Relaxed structures: amorphous Si88Mg12 oxynitride with 55% N

A learned potential made each cell by melting and quenching, and DFT then relaxed it at 0 K.

A cell of the glass, with its volume free (Mg5N34O28Si37), relaxed in r2SCAN+rVV10:
104
Lattice="10.7976 0 0 0 10.7976 0 0 0 10.7976" pbc="T T T"
N 10.655 3.255 0.02
Si 5.364 6.056 0.055
O 8.007 3.417 0.349
Si 1.301 4.107 0.261
O 4.848 7.686 0.302
N 2.48 2.923 0.497
O 6.906 6.035 0.586
Si 0.316 10.153 0.712
Si 5.698 0.679 0.77
N 4.587 4.675 0.826
O 9.558 9.89 0.847
O 1.071 5.383 1.148
N 9.567 6.947 1.137
Si 8.727 8.491 1.126
Mg 2.759 1.197 1.56
N 7.067 1.213 1.71
Si 7.625 2.842 1.787
N 4.587 0.088 1.942
Mg 5.657 8.955 1.965
Si 10.745 6.069 2.114
O 1.158 10.505 2.096
O 6.543 3.851 2.445
Si 4.938 3.976 2.424
N 7.669 8.728 2.402
O 4.276 2.476 2.624
O 1.071 7.076 2.786
N 9.968 4.904 3.001
N 8.687 2.402 3.099
Si 4.789 1.028 3.349
Si 7.662 0.999 3.366
O 4.596 8.457 3.411
O 10.204 9.042 3.358
Si 0.739 9.911 3.623
Si 9.882 3.45 3.656
Si 8.603 9.032 3.774
O 4.479 4.547 3.884
O 8.458 10.627 4.147
O 3.549 0.673 4.346
N 6.223 1.084 4.316
Si 1.601 7.295 4.297
O 1.826 8.959 4.341
O 0.585 0.486 4.404
N 6.125 6.389 4.532
Si 4.688 7.454 4.588
N 0.048 3.042 4.938
N 3.134 6.708 4.909
Si 5.481 4.955 5.103
N 8.491 7.973 5.156
N 0.418 6.733 5.325
O 6.605 3.864 5.427
Si 0.619 1.626 5.532
Si 7.044 7.284 5.703
Mg 0.059 4.81 5.94
Si 3.505 0.853 5.961
Si 10.034 7.655 6.05
Si 6.356 1.06 6.095
N 5.441 8.038 6.107
O 10.554 9.236 6.102
O 2.099 1.592 6.225
O 4.815 1.704 6.422
Si 2.975 6.029 6.498
N 7.795 1.909 6.626
Si 7.586 3.609 6.719
N 4.653 5.347 6.709
N 3.619 10.065 6.697
O 10.462 0.981 6.782
N 8.954 4.551 6.839
N 1.902 4.81 7.019
N 6.471 10.484 7.026
Si 5.221 9.449 7.054
Si 2.43 8.982 7.175
N 7.234 6.673 7.32
Si 10.47 10.139 7.422
N 2.617 7.399 7.529
Si 8.939 1.26 7.712
N 9.93 7.068 7.655
Si 5.619 6.953 7.836
Si 8.737 5.891 7.854
O 6.522 3.765 8
N 1.243 9.807 8.069
Si 5.081 4.465 8.199
N 9.089 10.454 8.28
Si 2.209 3.869 8.383
Mg 0.955 6.454 8.406
N 5.33 8.516 8.529
O 1.324 2.504 8.561
N 3.836 3.57 8.919
N 9.421 2.295 8.969
Mg 7.389 9.62 9
N 5.27 5.882 9.155
N 8.84 5.312 9.536
O 1.589 4.893 9.573
Si 0.232 2.022 9.683
Si 1.759 9.994 9.667
O 3.354 9.789 9.847
Si 9.155 3.653 10.035
Si 4.836 9.047 10.067
N 0.854 0.535 10.354
O 8.08 8.063 10.385
Si 3.998 3.272 10.647
N 6.01 10.138 10.576
O 1.08 8.923 10.724
O 5.067 2.021 10.794
Si 8.379 6.419 10.779

A cell of the glass, with its volume free (Mg5N34O28Si37), relaxed in r2SCAN+rVV10:
104
Lattice="10.6913 0 0 0 10.6913 0 0 0 10.6913" pbc="T T T"
Mg 1.405 3.387 0.185
O 2.23 5.145 0.22
N 10.137 6.417 0.307
O 4.98 8.695 0.31
Si 7.779 8.856 0.251
N 6.306 2.885 0.427
N 5.069 5.771 0.443
O 2.391 10.582 0.396
O 7.273 7.347 0.543
Si 5.437 10.309 0.706
O 8.664 1.277 0.855
Si 5.709 7.328 0.965
N 9.344 9.142 0.977
Mg 2.611 6.85 1.116
Si 7.894 2.726 1.159
Si 5.839 4.367 1.23
N 7.002 9.988 1.304
Si 10.19 7.674 1.373
Mg 9.469 5.003 1.498
Si 8.589 10.569 1.654
Si 2.759 0.57 1.831
O 0.297 3.835 1.781
N 7.415 4.659 1.81
O 1.093 8.089 1.774
N 2.497 2.256 1.943
N 4.442 0.161 2.025
O 4.684 3.963 2.29
O 5.62 7.574 2.58
O 9.718 6.876 2.753
Si 1.158 3.063 2.867
N 7.764 2.489 2.962
Si 3.61 3.064 3.044
O 3.258 7.928 2.954
Si 1.815 8.709 3.114
N 1.855 10.427 3.107
O 8.978 0.137 3.215
Si 7.61 4.12 3.411
Si 4.953 0.335 3.677
N 2.348 3.966 3.796
N 0.33 2.019 3.863
Si 4.692 8.029 3.865
O 6.521 0.418 4.013
Si 7.932 1.167 3.978
N 4.254 1.879 4.111
N 9.106 4.569 4.05
Si 9.22 6.224 4.179
Si 0.886 0.559 4.262
O 6.294 4.6 4.252
O 1.122 8.244 4.419
N 7.665 6.935 4.562
N 4.661 9.584 4.696
O 4.969 6.853 4.955
Si 6.358 5.979 5.093
Mg 9.937 3.119 5.226
O 8.589 9.416 5.287
Si 2.152 4.422 5.45
O 2.043 6.064 5.529
N 9.99 6.929 5.544
N 8.481 1.439 5.678
Si 8.512 7.849 5.72
N 0.368 10.685 5.732
Si 4.43 2.284 5.776
Si 0.979 7.298 5.765
O 6.014 2.531 6.109
Si 9.353 10.625 6.069
N 0.772 3.867 6.219
N 3.533 3.644 6.315
O 4.019 0.841 6.448
Si 4.929 10.128 6.446
O 6.661 5.413 6.584
Si 7.125 1.661 6.916
N 1.367 8.269 7.048
N 6.484 0.102 7.127
N 7.818 7.72 7.251
Si 0.694 9.78 7.285
N 9.634 10.018 7.623
N 4.724 9.174 7.828
Si 0.619 3.935 7.856
Si 7.312 6.183 7.853
Si 3.461 3.864 8.031
O 9.967 3.083 8.246
Si 8.661 8.796 8.292
Mg 2.87 8.632 8.433
N 7.37 2.43 8.493
N 3.439 5.531 8.508
N 1.672 10.422 8.49
O 2.006 3.257 8.59
Si 5.999 10.027 8.62
N 8.541 5.304 8.688
N 0.607 5.456 8.706
O 6.043 6.298 8.846
Si 8.614 3.565 9.026
O 9.744 7.821 8.969
N 4.816 3.527 9.054
N 7.443 9.324 9.349
Si 4.889 5.331 9.418
Si 9.905 6.246 9.358
Si 2.081 5.945 9.478
Si 5.925 2.25 9.597
Si 1.445 0.473 9.887
N 5.487 0.528 9.861
O 2.347 7.478 9.941
O 0.643 1.697 10.385
O 8.861 3.529 10.659

A cell of the glass, with its volume free (Mg5N34O28Si37), relaxed in r2SCAN+rVV10:
104
Lattice="10.6031 0 0 0 10.6031 0 0 0 10.6031" pbc="T T T"
O 6.734 5.402 0.03
Si 0.993 8.866 0.012
O 5.086 9.314 0.151
Si 8.057 1.874 0.256
N 2.59 8.455 0.271
N 6.489 1.241 0.379
N 2.353 1.906 0.437
N 4.804 3.499 0.379
N 0.349 3.537 0.547
N 4.689 6.641 0.546
Si 0.307 5.228 0.842
O 9.139 9.895 0.977
N 9.254 5.607 1.148
O 7.121 8.004 1.273
Si 5.561 2.339 1.433
Mg 9.157 7.736 1.406
N 8.939 1.799 1.715
Si 5.915 6.925 1.72
O 0.686 8.961 1.67
Si 2.715 1.338 2.024
O 4.39 1.367 1.966
Si 10.417 2.698 1.975
Si 2.347 8.835 2.038
O 0.553 1.154 2.129
O 1.022 6.052 2.073
Si 9.7 0.328 2.318
O 6.578 5.633 2.441
O 2.738 10.341 2.375
N 6.416 2.864 2.722
Si 7.083 8.746 2.867
O 5.634 7.902 3.081
N 2.784 7.775 3.217
O 6.821 10.25 3.241
N 10.588 3.736 3.299
Mg 9.282 5.458 3.283
N 8.509 7.913 3.341
N 2.461 2.316 3.434
Si 6.394 4.349 3.425
Si 1.684 6.552 3.549
N 9.718 10.369 4.029
Mg 6.095 1.277 4.063
Si 1.465 3.584 4.122
O 5.043 4.733 4.205
O 7.88 4.429 4.262
N 2.29 5.121 4.34
Si 9.629 8.596 4.361
N 0.33 7.249 4.525
Mg 4.325 8.224 4.529
Si 2.678 1.63 4.983
O 2.291 0.062 5.17
Si 3.851 5.213 5.213
O 4.3 1.692 5.357
Si 8.072 3.436 5.628
Si 9.446 0.624 5.719
N 6.667 2.561 5.698
N 1.548 2.722 5.718
N 4.12 6.735 5.827
N 9.449 2.4 5.98
N 9.466 8.474 6.074
Si 0.408 7.722 6.236
N 4.449 9.503 6.253
N 8.029 0.073 6.447
Si 5.121 2.743 6.403
N 4.049 4.061 6.481
Si 2.817 9.834 6.476
O 8.205 4.724 6.673
N 1.94 8.335 6.717
O 0.093 0.212 6.769
Si 0.329 2.793 6.932
O 6.779 8.303 7.023
Si 8.194 9.134 7.041
Si 3.3 7.265 7.183
Mg 6.958 1.275 7.597
N 0.123 4.358 7.613
Si 9.323 5.282 7.635
Si 5.387 9.012 7.562
N 10.489 6.78 7.676
O 2.45 0.098 7.821
O 5.38 2.339 7.929
N 2.562 5.871 7.856
Si 3.585 4.5 8.045
Si 0.908 0.396 8.199
Si 1.051 5.583 8.396
N 0.575 2.011 8.518
N 4.281 8.02 8.493
O 6.064 10.233 8.569
O 4.863 5.102 8.849
N 8.706 8.91 8.754
Si 9.473 7.419 8.987
N 2.739 3.45 9.107
N 8.728 5.883 9.102
O 8.614 0.938 9.571
N 0.416 10.11 9.601
O 4.229 0.989 9.716
Si 1.329 2.748 9.938
Si 9.299 10.107 9.877
O 0.991 5.683 10.007
Si 5.514 0.129 10.073
Si 3.711 2.46 10.121
O 8.212 3.379 10.235
Si 4.14 8.058 10.226
O 10.344 7.767 10.343
Si 5.172 5.088 10.419
Si 8.261 4.991 10.514

A cell of the glass, with its volume free (Mg5N34O28Si37), relaxed in r2SCAN+rVV10:
104
Lattice="10.7618 0 0 0 10.7618 0 0 0 10.7618" pbc="T T T"
O 5.462 3.199 0.035
N 9.742 7.245 0.093
N 7.462 0.723 0.235
N 9.829 2.246 0.214
Si 9.151 8.816 0.18
Si 6.745 4.127 0.493
O 5.242 9.892 0.599
Si 0.532 1.69 0.85
N 1.503 8.971 0.881
Si 2.19 7.346 0.977
N 3.334 4.168 1.141
O 9.516 4.764 1.281
O 0.999 3.143 1.467
N 1.014 6.115 1.516
Si 10.017 6.287 1.515
O 9.041 9.657 1.515
Si 1.739 4.56 1.72
O 3.141 0.049 1.984
Mg 7.329 1.629 1.998
N 7.145 3.614 2.031
N 0.444 0.457 2.074
O 3.443 7.205 2.054
Si 4.713 10.398 2.092
Si 1.73 10.073 2.223
Si 9.701 10.629 2.641
N 5.669 0.816 2.716
Si 3.764 3.845 2.829
N 9.101 6.894 2.882
O 6.062 7.009 2.901
O 8.81 1.07 3.178
Si 4.552 7.571 3.217
O 4.707 9.164 3.166
O 2.296 4.577 3.312
O 5.059 4.534 3.465
O 3.606 2.461 3.613
Si 6.619 3.945 3.557
Si 7.472 6.673 3.641
O 1.607 9.239 3.61
O 9.839 9.487 3.775
Si 9.457 7.974 4.192
Si 5.947 0.923 4.319
O 7.383 5.197 4.294
N 6.829 2.556 4.634
O 4.106 7.157 4.754
N 7.864 7.874 4.831
O 6.929 10.448 4.844
O 2.045 1.204 4.991
Mg 8.802 1.738 5.049
Si 0.978 9.165 5.145
Si 3.401 2.092 5.23
Mg 1.748 4.459 5.224
N 10.665 7.724 5.345
N 4.865 1.277 5.641
Si 7.206 9.126 5.738
O 1.9 6.331 5.763
N 10.491 2.231 6.048
Si 3.111 7.422 6.03
N 0.122 10.301 6.008
N 2.42 8.982 6.095
Si 0.888 1.007 6.163
Si 6.095 2.377 6.255
N 3.128 3.416 6.298
N 10.639 4.872 6.31
Si 0.334 6.447 6.423
O 5.895 8.687 6.589
O 7.344 1.399 6.788
O 8.279 9.71 6.937
Si 0.061 3.442 7.149
N 5.711 3.521 7.367
N 1.96 0.808 7.535
Si 2.548 9.983 7.528
Mg 10.246 9.254 7.644
N 3.226 7.117 7.716
Si 7.672 0.221 7.848
Si 4.03 3.61 7.779
N 0.23 7.064 8.113
Si 5.421 9.036 8.12
O 4.054 9.858 8.069
N 0.714 3.052 8.577
Mg 6.896 4.65 8.597
N 8.128 6.652 8.648
O 8.818 0.95 8.718
Si 1.84 7.526 8.715
N 1.59 9.228 8.769
N 6.468 10.234 8.778
Si 1.85 1.872 8.89
N 3.394 2.598 9.15
N 4.216 4.899 9.052
Si 4.07 6.573 9.114
N 5.458 7.63 9.132
Si 9.692 6.467 9.237
O 10.151 4.957 9.607
Si 6.944 7.034 9.826
O 10.113 9.655 9.888
N 7.924 3.44 10.025
Si 8.442 1.729 10.129
N 2.669 6.978 10.132
Si 1.051 9.936 10.222
N 1.387 0.869 10.328
Si 4.001 3.706 10.336
Si 6.571 10.213 10.492
O 7.504 8.653 10.561
Si 9.49 3.903 10.657
N 6.574 5.713 10.739

A cell of the glass, with its volume free (Mg5N34O28Si37), relaxed in r2SCAN+rVV10:
104
Lattice="10.8029 0 0 0 10.8029 0 0 0 10.8029" pbc="T T T"
Si 5.811 4.613 0.068
Si 6.503 9.76 0.228
N 5.576 0.483 0.284
N 8.068 10.343 0.313
O 10.14 2.122 0.559
O 3.835 8.192 0.596
N 10.702 10.285 0.607
N 10.074 4.983 0.654
N 1.695 6.339 0.671
Si 2.367 4.778 0.981
N 5.259 5.81 1.141
Si 8.459 4.954 1.228
N 5.534 3.338 1.282
Si 10.349 3.491 1.44
N 6.35 8.481 1.436
O 1.281 3.551 1.533
Si 4.967 7.441 1.501
Si 9.188 10.139 1.525
Si 5.282 1.637 1.559
Si 2.115 1.874 1.674
O 3.669 1.652 2.056
O 8.797 3.55 2.064
O 3.308 4.543 2.302
N 7.908 6.109 2.293
Si 4.959 4.603 2.372
Si 7.595 7.822 2.471
N 9.069 8.686 2.525
N 9.1 0.502 2.839
O 6.254 1.128 2.785
O 4.315 7.196 2.947
N 1.008 1.581 2.952
Si 10.628 0.508 3.668
Si 7.525 0.617 3.651
O 10.771 4.126 3.704
Si 7.224 5.756 3.847
N 5.791 4.748 3.89
N 6.922 7.455 4.047
Si 9.991 8.448 4
N 10.756 6.929 4.052
N 0.339 9.748 4.222
Si 0.745 2.774 4.32
O 2.54 6.462 4.484
Si 4.006 7.209 4.53
Si 10.135 5.419 4.576
N 7.212 10.036 4.563
N 4.496 8.879 4.844
O 7.689 1.747 4.887
N 8.487 5.15 4.853
N 10.45 1.576 5.01
Si 6.2 8.671 5.026
Si 1.206 6.794 5.341
N 1.864 3.055 5.418
O 9.227 8.585 5.495
Si 5.301 4.849 5.662
O 2.511 10.589 5.654
O 4.942 0.611 5.833
N 4.843 6.46 5.805
Si 1.205 9.569 5.759
Si 9.01 1.647 5.895
O 4.28 3.571 5.93
Si 4.063 10.129 5.916
Mg 5.825 2.233 5.987
Si 8.117 9.678 6.012
N 0.199 5.553 6.1
N 1.632 8.077 6.312
Si 8.203 4.478 6.41
Mg 1.532 1.389 6.579
N 6.579 4.135 6.569
O 9.011 3.035 6.677
Si 2.764 3.66 6.692
N 6.767 8.91 6.753
N 8.812 0.201 6.854
O 0.564 10.499 6.983
N 2.723 5.211 7.327
Mg 3.492 7.195 7.279
O 4.249 9.332 7.46
Si 10.381 5.562 7.673
N 8.774 5.29 7.803
N 2.359 2.525 7.949
Si 5.814 9.564 8.039
Si 10.088 10.648 8
O 5.946 0.382 8.295
Mg 7.104 4.26 8.685
O 10.039 9.227 8.813
Si 2.318 5.352 8.905
N 0.576 5.781 9.021
N 10.308 1.079 9.076
O 3.114 6.815 9.266
O 5.383 4.721 9.37
O 7.012 2.337 9.498
Si 5.711 1.353 9.588
O 4.345 2.163 9.61
Si 2.781 2.558 9.551
O 6.082 9.029 9.568
O 1.564 8.713 10.09
Mg 8.53 1.381 10.191
N 2.64 4.196 10.19
Si 10.762 8.977 10.266
Si 0.291 0.99 10.552
Si 2.583 7.579 10.618
O 7.492 4.754 10.747
Si 0.14 6.166 10.665
N 1.908 1.521 10.78
O 10.124 7.566 10.774

A cell of the glass, with its volume free (Mg5N32O25Si34), relaxed in r2SCAN+rVV10:
96
Lattice="10.3031 0 0 0 10.3031 0 0 0 10.3031" pbc="T T T"
N 2.33 0.581 0.18
Si 0.66 0.034 0.485
N 0.246 1.742 0.53
Si 1.899 2.216 0.55
Si 6.282 2.514 0.585
N 7.941 2.036 0.664
O 3.773 4.764 0.811
N 1.768 8.172 0.85
Si 8.139 9.172 0.768
O 1.299 5.495 0.929
O 4.429 7.234 0.931
Si 5.161 5.587 1.045
N 6.154 4.017 1.233
Si 5.299 10 1.218
O 5.384 1.336 1.27
Si 9.339 2.522 1.391
N 9.595 9.712 1.481
O 9.498 4.099 1.612
Si 3.373 8.107 1.774
N 6.807 9.299 1.939
Si 1.288 6.755 1.992
N 2.031 2.474 2.265
O 4.105 9.48 2.261
O 7.739 5.54 2.845
N 5.182 5.623 2.837
Si 6.48 4.475 2.858
Si 9.319 5.169 2.895
N 10.213 6.613 2.899
N 2.733 7.051 2.954
N 9.462 1.746 3.051
Si 9.524 10.221 3.079
Si 0.974 1.631 3.321
O 0.84 10.291 3.459
Si 2.903 3.048 3.669
Si 3.747 5.834 3.722
Si 6.858 9.34 3.723
N 4.42 2.7 3.923
N 6.996 3.137 3.882
O 2.541 4.662 3.862
Si 8.63 2.855 4.207
N 8.563 9.377 4.189
N 9.592 4.186 4.261
N 6.123 0.441 4.506
Si 5.753 2.165 4.63
Mg 9.876 7.701 4.577
N 1.617 2.31 4.69
N 6.023 8.381 5.02
Mg 0.97 4.622 5.31
N 4.379 5.925 5.293
O 8.608 1.888 5.596
O 7.114 5.966 5.649
Si 5.151 9.787 5.644
Si 5.734 6.842 5.734
N 3.55 9.87 5.859
N 9.874 6.266 6.062
Mg 7.827 10.235 6.076
O 1.245 8.261 6.186
Si 1.449 2.017 6.333
O 5.784 2.325 6.321
Si 8.389 5.732 6.653
O 0.254 3.094 6.801
N 2.141 5.703 6.785
Si 2.276 9.447 6.775
N 1.037 0.458 6.927
O 2.673 2.862 6.862
Si 3.826 5.603 6.922
Si 0.931 6.784 6.889
Si 9.005 2.712 6.985
O 6.025 10.274 7.12
O 8.176 4.084 7.157
O 5.063 6.903 7.331
O 9.03 9.055 7.521
Si 5.524 1.495 7.717
Si 10.026 0.056 7.943
N 4.423 4.392 7.984
N 8.924 1.395 8.09
N 7.988 6.469 8.085
Si 3.378 3.088 8.304
N 3.98 1.442 8.457
O 0.427 7.293 8.549
N 2.654 8.996 8.45
Mg 6.414 4.902 8.56
Si 8.944 7.664 8.637
N 6.44 2.202 9.034
O 2.709 6.383 9.311
Mg 5.088 7.611 9.299
Si 3.515 0.015 9.356
Si 7.85 1.327 9.434
Si 1.881 7.804 9.438
O 0.169 9.744 9.355
N 2.265 3.404 9.63
O 7.666 10.054 9.762
O 5.999 6.045 10.017
N 4.872 9.534 9.964
Si 2.486 5.014 10.239
O 8.618 7.858 10.217
